Relaxed surfaces of C5H4 (P21/m)

Miller indices refer to the conventional cell with roughly a = 6.4 Å, b = 2.5 Å, c = 14.0 Å, beta = 89.5°. A slab's termination, or an adsorbate's site, needn't be the most stable one. Unless it was free, the lattice is the bulk crystal's, which may come from another functional.

A (001) slab (20 C and 16 H atoms), relaxed in r2SCAN+rVV10:
36
Lattice="2.5276 0 0 0 6.3523 0 0 0 26.1146" pbc="T T F"
H 0.632 5.642 6.515
H 0.632 3.929 6.948
C 0.632 4.947 7.366
H 1.896 0.949 7.972
C 1.896 5.155 8.198
C 1.896 0.219 8.799
H 1.896 3.154 8.991
C 1.896 4.181 9.389
C 0.632 0.429 9.639
H 0.632 1.463 9.995
C 0.632 4.385 10.23
C 0.632 5.808 10.847
H 0.632 3.635 11.028
H 1.896 1.84 11.553
C 1.896 6.021 11.717
C 1.896 1.082 12.343
H 1.896 4.022 12.584
C 1.896 5.062 12.929
C 0.632 1.291 13.186
H 0.632 2.33 13.531
C 0.632 5.27 13.771
C 0.632 0.331 14.397
H 0.632 4.513 14.562
H 1.896 2.717 15.087
C 1.896 0.545 15.268
C 1.896 1.967 15.885
H 1.896 4.889 16.119
C 1.896 5.923 16.476
C 0.632 2.171 16.726
H 0.632 3.198 17.123
C 0.632 6.133 17.316
C 0.632 1.197 17.916
H 0.632 5.403 18.142
C 1.896 1.406 18.749
H 1.896 2.423 19.167
H 1.896 0.71 19.599

A (101) slab (40 C and 32 H atoms), relaxed in r2SCAN+rVV10:
72
Lattice="2.5276 0 0 0 15.6077 0 0 0 28.473" pbc="T T F"
H 0.632 4.431 6.523
H 1.896 2.241 6.713
C 0.632 4.492 7.62
C 1.896 2.335 7.81
H 0.632 5.559 7.882
H 0.632 0.624 8.028
C 1.896 3.831 8.168
C 0.632 1.666 8.359
H 1.896 14.988 9.075
C 1.896 3.908 9.704
C 0.632 1.731 9.91
H 1.896 4.97 10.001
C 1.896 15.139 10.159
C 0.632 3.243 10.259
H 0.632 13.433 10.384
C 1.896 1.043 10.484
C 0.632 14.475 10.718
H 0.632 3.375 11.345
H 1.896 12.19 11.427
C 1.896 1.105 12.029
H 0.632 7.211 12.207
C 0.632 14.539 12.262
H 1.896 2.149 12.36
H 1.896 5.031 12.426
C 1.896 12.338 12.511
C 0.632 0.442 12.588
H 0.632 10.617 12.792
C 1.896 13.854 12.842
C 0.632 11.681 13.075
C 0.632 7.287 13.304
C 1.896 5.136 13.523
H 0.632 8.359 13.55
H 0.632 0.593 13.672
H 0.632 3.426 13.767
C 1.896 6.636 13.862
C 0.632 4.475 14.082
C 1.896 13.938 14.391
C 0.632 11.778 14.611
H 1.896 14.987 14.706
H 1.896 2.212 14.801
H 1.896 10.055 14.923
C 0.632 13.278 14.95
C 1.896 11.126 15.169
C 1.896 6.732 15.398
C 0.632 4.559 15.631
H 1.896 7.796 15.681
C 1.896 2.363 15.885
C 0.632 6.075 15.962
H 0.632 13.382 16.047
H 0.632 0.656 16.113
C 1.896 3.875 16.21
H 1.896 11.202 16.266
C 0.632 1.7 16.444
H 0.632 6.223 17.046
H 1.896 15.039 17.128
C 1.896 3.938 17.755
C 0.632 1.762 17.989
H 1.896 4.98 18.089
C 1.896 15.17 18.214
C 0.632 3.274 18.314
H 0.632 13.444 18.472
C 1.896 1.074 18.563
C 0.632 14.505 18.768
H 0.632 3.426 19.398
C 1.896 1.139 20.114
C 0.632 14.582 20.305
H 1.896 2.182 20.445
H 1.896 12.854 20.591
C 0.632 0.47 20.663
C 1.896 13.921 20.853
H 0.632 0.564 21.76
H 1.896 13.982 21.95

A (10-2) slab (60 C and 48 H atoms), relaxed in r2SCAN+rVV10:
108
Lattice="2.5276 0 0 0 18.5483 0 0 0 30.7113" pbc="T T F"
H 0.632 6.984 6.506
H 1.896 4.795 6.816
H 1.896 8.853 7.429
C 0.632 7.136 7.597
C 1.896 4.99 7.897
C 1.896 7.91 7.984
H 0.632 10.295 8.169
C 0.632 5.758 8.28
H 1.896 4.013 8.399
H 1.896 12.105 9.093
C 0.632 10.392 9.259
C 1.896 8.194 9.51
C 1.896 11.165 9.653
C 0.632 6.027 9.795
H 0.632 13.548 9.827
C 0.632 8.993 9.916
C 1.896 6.798 10.187
H 0.632 5.056 10.315
H 1.896 15.393 10.805
C 0.632 13.651 10.917
C 1.896 11.452 11.173
H 0.632 2.83 11.307
H 1.896 6.915 11.276
C 1.896 14.418 11.318
C 0.632 9.28 11.435
H 1.896 0.627 11.615
C 0.632 12.249 11.583
C 1.896 10.053 11.829
H 0.632 8.339 11.995
H 1.896 4.697 12.243
C 0.632 2.977 12.4
C 1.896 0.828 12.696
H 0.632 16.416 12.726
C 1.896 3.75 12.791
C 1.896 14.671 12.835
H 1.896 10.154 12.92
H 0.632 6.12 12.98
C 0.632 1.597 13.077
C 0.632 12.517 13.111
C 0.632 15.436 13.223
H 1.896 18.402 13.204
C 1.896 13.288 13.507
H 0.632 11.569 13.656
H 1.896 7.936 13.907
C 0.632 6.221 14.071
C 1.896 4.025 14.319
H 0.632 15.627 14.306
C 1.896 6.994 14.465
C 0.632 1.858 14.593
H 0.632 9.364 14.632
H 1.896 13.429 14.6
C 0.632 4.822 14.727
C 1.896 2.626 14.99
H 0.632 0.883 15.108
H 1.896 11.219 15.604
C 0.632 9.476 15.721
C 1.896 7.28 15.984
H 1.896 2.739 16.079
C 1.896 10.245 16.118
H 0.632 17.222 16.111
C 0.632 5.108 16.246
C 0.632 8.077 16.393
H 1.896 15.024 16.405
C 1.896 5.881 16.641
H 0.632 4.166 16.805
H 1.896 0.534 17.056
C 0.632 17.363 17.205
H 0.632 12.248 17.507
C 1.896 15.215 17.488
C 1.896 10.506 17.634
C 1.896 18.133 17.6
H 1.896 5.982 17.731
H 0.632 1.948 17.792
C 0.632 8.352 17.92
C 0.632 15.979 17.876
C 0.632 11.274 18.016
H 1.896 14.235 17.985
C 1.896 9.125 18.312
H 0.632 7.406 18.468
H 1.896 3.763 18.716
C 0.632 2.049 18.882
H 0.632 11.475 19.096
C 1.896 18.401 19.129
C 1.896 2.822 19.276
H 0.632 5.187 19.436
H 1.896 9.272 19.404
C 0.632 16.233 19.394
C 0.632 0.65 19.539
C 1.896 17 19.795
H 0.632 15.258 19.906
H 1.896 7.047 20.397
C 0.632 5.304 20.524
C 1.896 3.109 20.795
C 1.896 6.076 20.917
H 1.896 17.103 20.884
C 0.632 0.937 21.058
C 0.632 3.908 21.201
C 1.896 1.71 21.452
H 0.632 18.546 21.618
H 0.632 8.089 22.312
C 1.896 6.344 22.431
H 1.896 1.807 22.542
C 0.632 4.192 22.727
C 0.632 7.112 22.815
C 1.896 4.966 23.115
H 0.632 3.249 23.282
H 0.632 7.307 23.895
H 1.896 5.119 24.205

A (20-3) slab (80 C and 64 H atoms), relaxed in r2SCAN+rVV10:
144
Lattice="2.5276 0 0 0 33.2782 0 0 0 28.1268" pbc="T T F"
H 0.632 7.709 6.506
H 1.896 5.588 7.128
H 1.896 9.692 7.151
C 0.632 8.017 7.564
H 0.632 11.226 7.675
C 1.896 8.839 7.835
C 1.896 5.937 8.17
H 1.896 13.15 8.329
C 0.632 6.752 8.439
C 0.632 11.479 8.74
H 1.896 5.042 8.808
H 0.632 14.683 8.848
C 1.896 12.3 9.019
H 0.632 22.634 9.181
C 1.896 9.34 9.305
C 0.632 10.189 9.591
H 1.896 16.65 9.55
H 1.896 20.502 9.812
H 1.896 24.618 9.824
C 0.632 7.236 9.899
C 0.632 14.942 9.911
C 1.896 8.056 10.176
C 1.896 15.759 10.197
C 0.632 22.942 10.238
H 0.632 26.152 10.349
C 1.896 12.803 10.481
C 1.896 23.765 10.509
H 0.632 6.35 10.553
C 0.632 13.651 10.772
C 1.896 20.862 10.851
H 1.896 28.076 11.003
C 0.632 10.692 11.054
C 0.632 21.678 11.114
H 1.896 8.328 11.236
C 1.896 11.513 11.332
H 0.632 17.939 11.304
C 0.632 26.405 11.413
H 1.896 19.974 11.498
H 0.632 29.609 11.521
H 0.632 9.841 11.743
C 1.896 16.228 11.662
C 1.896 27.226 11.693
H 0.632 4.296 11.867
C 0.632 17.041 11.937
C 1.896 24.265 11.979
C 0.632 14.136 12.246
H 1.896 31.576 12.223
C 0.632 25.115 12.265
H 1.896 11.77 12.396
H 1.896 2.163 12.475
H 1.896 6.275 12.532
C 1.896 14.956 12.526
C 0.632 22.162 12.574
C 0.632 29.868 12.584
C 0.632 4.595 12.928
H 0.632 13.276 12.921
C 1.896 22.982 12.85
C 1.896 30.685 12.87
H 0.632 17.385 12.981
H 0.632 7.781 13.057
C 1.896 5.414 13.207
H 0.632 21.276 13.228
C 1.896 27.729 13.155
C 0.632 28.577 13.445
C 1.896 2.509 13.518
H 1.896 15.252 13.588
H 1.896 9.711 13.711
C 0.632 25.617 13.727
C 0.632 3.323 13.792
H 1.896 23.255 13.911
C 1.896 26.439 14.006
H 0.632 32.864 13.973
C 0.632 8.038 14.121
H 1.896 1.613 14.153
H 0.632 11.222 14.216
C 1.896 31.154 14.335
C 1.896 8.86 14.4
H 0.632 24.766 14.416
H 0.632 19.225 14.539
C 0.632 31.968 14.609
C 1.896 5.9 14.682
H 1.896 13.201 14.899
C 0.632 29.063 14.919
C 0.632 6.748 14.972
H 1.896 17.092 15.146
H 1.896 26.696 15.07
H 1.896 21.201 15.206
C 1.896 29.882 15.199
C 0.632 3.793 15.257
C 0.632 11.495 15.276
C 1.896 4.609 15.542
C 1.896 12.315 15.553
C 0.632 19.522 15.601
H 0.632 28.202 15.595
H 0.632 22.707 15.73
H 0.632 32.314 15.652
H 0.632 2.902 15.904
C 1.896 9.362 15.862
C 1.896 20.341 15.881
C 0.632 10.212 16.148
C 1.896 17.436 16.19
H 1.896 30.181 16.26
C 0.632 7.251 16.434
H 1.896 24.636 16.384
C 0.632 18.249 16.465
H 1.896 4.868 16.605
H 0.632 14.503 16.629
C 1.896 8.072 16.714
H 1.896 16.538 16.823
C 0.632 22.964 16.795
H 0.632 26.149 16.891
C 1.896 12.799 17.013
H 0.632 6.402 17.124
C 1.896 23.785 17.073
C 0.632 13.615 17.276
C 1.896 20.826 17.355
C 0.632 10.712 17.618
C 0.632 21.674 17.646
H 1.896 28.127 17.574
H 1.896 8.325 17.778
C 1.896 11.535 17.889
C 0.632 18.719 17.93
C 0.632 26.421 17.951
C 1.896 19.535 18.216
C 1.896 27.241 18.228
H 0.632 9.86 18.303
H 0.632 13.975 18.315
C 1.896 24.288 18.535
H 0.632 17.827 18.577
C 0.632 25.138 18.822
H 1.896 11.844 18.946
C 0.632 22.177 19.108
H 1.896 19.794 19.279
H 0.632 29.435 19.319
C 1.896 22.998 19.387
C 1.896 27.725 19.688
H 0.632 21.327 19.798
C 0.632 28.54 19.957
C 0.632 25.638 20.291
H 1.896 23.251 20.452
C 1.896 26.46 20.563
H 0.632 24.785 20.976
H 0.632 28.889 20.998
H 1.896 26.768 21.621

A (10-1) slab (40 C and 32 H atoms), relaxed in r2SCAN+rVV10:
72
Lattice="2.5276 0 0 0 15.161 0 0 0 24.5354" pbc="T T F"
H 0.632 8.377 6.51
H 1.896 10.443 6.794
H 0.632 12.045 7.039
H 1.896 14.054 7.344
H 1.896 6.39 7.508
C 0.632 8.867 7.496
H 0.632 0.494 7.584
C 1.896 9.724 7.618
H 1.896 2.554 7.929
C 0.632 12.482 8.043
C 1.896 13.34 8.173
C 1.896 6.927 8.466
C 0.632 0.936 8.585
C 0.632 7.777 8.582
C 1.896 1.791 8.723
C 1.896 10.476 8.977
C 0.632 11.363 9.109
H 1.896 6.167 9.261
H 0.632 4.132 9.428
C 1.896 14.093 9.523
C 0.632 14.978 9.66
C 0.632 8.511 9.933
C 1.896 2.511 10.082
C 1.896 9.367 10.061
C 0.632 3.359 10.209
C 0.632 12.115 10.459
C 1.896 12.973 10.589
H 0.632 7.754 10.733
C 0.632 0.555 11.026
H 1.896 9.822 11.056
C 1.896 1.411 11.157
H 0.632 3.883 11.176
H 0.632 11.399 11.288
H 1.896 13.414 11.591
H 0.632 14.988 11.842
H 1.896 1.89 12.15
H 0.632 5.966 12.385
H 1.896 8.029 12.693
H 0.632 9.604 12.944
H 1.896 11.618 13.248
H 1.896 3.974 13.359
C 0.632 6.446 13.378
C 1.896 7.301 13.51
H 0.632 13.195 13.479
H 1.896 0.103 13.802
C 0.632 10.044 13.947
C 1.896 10.902 14.076
C 1.896 4.497 14.326
C 0.632 5.345 14.453
C 0.632 13.651 14.474
C 1.896 14.506 14.602
C 1.896 8.039 14.875
C 0.632 8.925 15.012
H 1.896 3.725 15.107
H 0.632 1.689 15.275
C 1.896 11.655 15.427
C 0.632 12.541 15.559
C 0.632 6.066 15.812
C 1.896 0.079 15.954
C 1.896 6.92 15.95
C 0.632 0.929 16.069
C 0.632 9.678 16.363
C 1.896 10.535 16.493
H 0.632 5.302 16.607
C 0.632 13.293 16.917
H 0.632 1.467 17.028
H 1.896 7.362 16.951
C 1.896 14.15 17.039
H 0.632 8.963 17.191
H 1.896 10.972 17.496
H 0.632 12.574 17.742
H 1.896 14.641 18.025

A (20-1) slab (80 C and 64 H atoms), relaxed in r2SCAN+rVV10:
144
Lattice="2.5276 0 0 0 28.4976 0 0 0 27.1713" pbc="T T F"
H 1.896 4.607 6.514
H 0.632 2.523 6.592
H 1.896 0.894 6.684
H 0.632 27.36 6.802
H 1.896 25.731 6.9
H 0.632 23.651 7.063
C 1.896 4.022 7.447
C 0.632 3.157 7.484
C 1.896 0.365 7.642
H 0.632 6.479 7.689
C 0.632 27.996 7.693
C 0.632 24.34 7.922
C 1.896 25.204 7.859
H 1.896 21.92 8.463
C 1.896 5.001 8.634
C 0.632 5.859 8.597
C 1.896 1.381 8.808
C 0.632 2.276 8.762
C 1.896 26.227 9.026
C 0.632 27.122 8.969
C 0.632 23.507 9.214
C 1.896 22.651 9.284
H 0.632 6.547 9.453
H 1.896 18.256 9.614
H 0.632 16.17 9.699
H 1.896 14.546 9.795
C 1.896 4.138 9.907
H 0.632 12.515 9.917
C 0.632 3.274 9.95
H 1.896 10.89 10.016
C 1.896 0.506 10.082
C 0.632 28.139 10.133
H 0.632 8.811 10.178
H 1.896 22.08 10.222
C 1.896 25.374 10.322
C 0.632 24.511 10.378
C 1.896 17.672 10.548
C 0.632 16.807 10.588
H 1.896 4.808 10.783
C 0.632 13.153 10.807
C 1.896 14.02 10.755
H 0.632 20.111 10.763
H 0.632 2.726 10.896
H 1.896 1.143 10.973
C 0.632 9.499 11.038
C 1.896 10.363 10.975
H 0.632 27.611 11.093
H 1.896 26.029 11.198
H 0.632 23.942 11.321
H 1.896 7.08 11.579
C 1.896 18.656 11.732
C 0.632 19.512 11.683
C 1.896 15.037 11.919
C 0.632 15.932 11.87
C 1.896 11.387 12.142
C 0.632 12.281 12.084
C 0.632 8.666 12.331
C 1.896 7.811 12.4
H 0.632 20.219 12.525
H 1.896 3.385 12.734
H 0.632 1.296 12.857
C 1.896 17.799 13.008
H 1.896 28.211 12.964
C 0.632 16.935 13.055
H 0.632 26.181 13.087
C 0.632 13.3 13.247
C 1.896 14.165 13.195
H 1.896 24.595 13.168
H 1.896 7.238 13.338
H 0.632 22.513 13.289
C 1.896 10.534 13.438
C 0.632 9.671 13.494
C 0.632 1.953 13.733
C 1.896 2.816 13.677
H 0.632 5.248 13.833
H 1.896 18.472 13.882
C 1.896 27.685 13.924
H 0.632 16.389 14.003
C 0.632 26.819 13.977
H 1.896 14.804 14.084
C 1.896 24.05 14.116
H 0.632 12.773 14.207
C 0.632 23.186 14.163
H 1.896 11.19 14.314
H 0.632 9.102 14.438
H 1.896 20.765 14.646
C 1.896 3.82 14.84
C 0.632 4.675 14.771
C 0.632 1.1 15.03
C 1.896 0.205 15.087
C 1.896 25.052 15.302
C 0.632 25.947 15.252
C 0.632 22.329 15.439
C 1.896 21.472 15.488
H 0.632 5.406 15.592
H 1.896 17.042 15.85
H 0.632 14.955 15.973
C 1.896 2.987 16.133
H 1.896 13.373 16.078
C 0.632 2.123 16.197
H 0.632 11.343 16.198
H 1.896 9.76 16.275
H 0.632 7.679 16.388
H 1.896 20.873 16.408
C 0.632 26.965 16.416
C 1.896 27.831 16.365
C 0.632 23.312 16.623
C 1.896 24.177 16.583
C 0.632 15.61 16.849
C 1.896 16.473 16.793
H 0.632 18.904 16.949
H 1.896 3.675 16.993
C 1.896 12.846 17.038
C 0.632 11.98 17.089
H 0.632 1.597 17.156
C 1.896 9.212 17.221
C 0.632 8.348 17.264
H 1.896 28.469 17.254
H 0.632 26.438 17.376
H 1.896 24.815 17.472
H 0.632 22.728 17.557
H 1.896 5.939 17.718
C 0.632 18.333 17.888
C 1.896 17.478 17.957
C 0.632 14.757 18.145
C 1.896 13.862 18.202
C 1.896 10.21 18.41
C 0.632 11.105 18.363
C 0.632 7.485 18.537
C 1.896 6.628 18.575
H 0.632 19.065 18.708
C 1.896 16.644 19.25
C 0.632 15.78 19.313
H 1.896 6.008 19.482
C 0.632 12.121 19.529
C 1.896 12.988 19.478
C 0.632 8.464 19.724
C 1.896 9.33 19.687
H 1.896 17.333 20.108
H 0.632 15.253 20.271
H 1.896 13.624 20.369
H 0.632 11.593 20.488
H 1.896 9.964 20.579
H 0.632 7.879 20.657

A (100) slab (40 C and 32 H atoms), relaxed in r2SCAN+rVV10:
72
Lattice="2.5276 0 0 0 14.0134 0 0 0 26.0779" pbc="T T F"
H 1.896 3.956 6.506
H 0.632 1.943 7.048
H 0.632 6.039 7.229
H 1.896 0.377 7.499
C 1.896 3.595 7.546
C 0.632 2.76 7.776
H 0.632 12.438 8.064
C 0.632 5.641 8.254
C 1.896 4.814 8.484
H 1.896 10.876 8.516
C 1.896 0.076 8.551
C 0.632 13.255 8.793
H 0.632 6.507 8.932
H 0.632 8.884 9.129
C 0.632 2.187 9.218
C 1.896 1.325 9.463
C 1.896 10.572 9.567
C 0.632 9.743 9.818
C 1.896 4.258 9.918
C 0.632 3.425 10.154
C 0.632 12.686 10.23
C 1.896 11.826 10.483
H 1.896 5.106 10.623
C 1.896 0.755 10.9
H 1.896 7.502 10.871
C 0.632 13.935 11.141
H 0.632 3.102 11.199
C 0.632 9.213 11.261
C 1.896 8.393 11.515
H 1.896 1.574 11.626
C 1.896 11.277 11.934
C 0.632 10.447 12.178
H 0.632 13.633 12.194
H 1.896 8.036 12.554
H 1.896 12.109 12.646
H 1.896 4.161 12.855
H 0.632 10.098 13.223
H 0.632 2.149 13.432
H 0.632 6.223 13.523
H 1.896 0.625 13.884
C 1.896 3.812 13.9
C 0.632 2.982 14.144
H 0.632 12.685 14.452
C 0.632 5.866 14.563
C 1.896 5.046 14.816
C 1.896 0.323 14.937
H 1.896 11.156 14.879
H 0.632 6.757 15.207
C 0.632 13.504 15.178
H 0.632 9.153 15.455
C 0.632 2.433 15.595
C 1.896 1.573 15.848
C 1.896 10.834 15.924
C 0.632 10.001 16.16
C 1.896 4.515 16.26
C 0.632 3.686 16.511
C 0.632 12.934 16.615
H 1.896 5.375 16.949
C 1.896 12.072 16.86
H 1.896 7.752 17.146
C 1.896 1.003 17.285
C 0.632 0.17 17.527
H 0.632 3.383 17.562
C 0.632 9.444 17.594
C 1.896 8.617 17.824
H 1.896 1.82 18.013
C 1.896 11.499 18.302
C 0.632 10.664 18.532
H 0.632 13.882 18.579
H 1.896 8.22 18.849
H 1.896 12.316 19.03
H 0.632 10.302 19.572
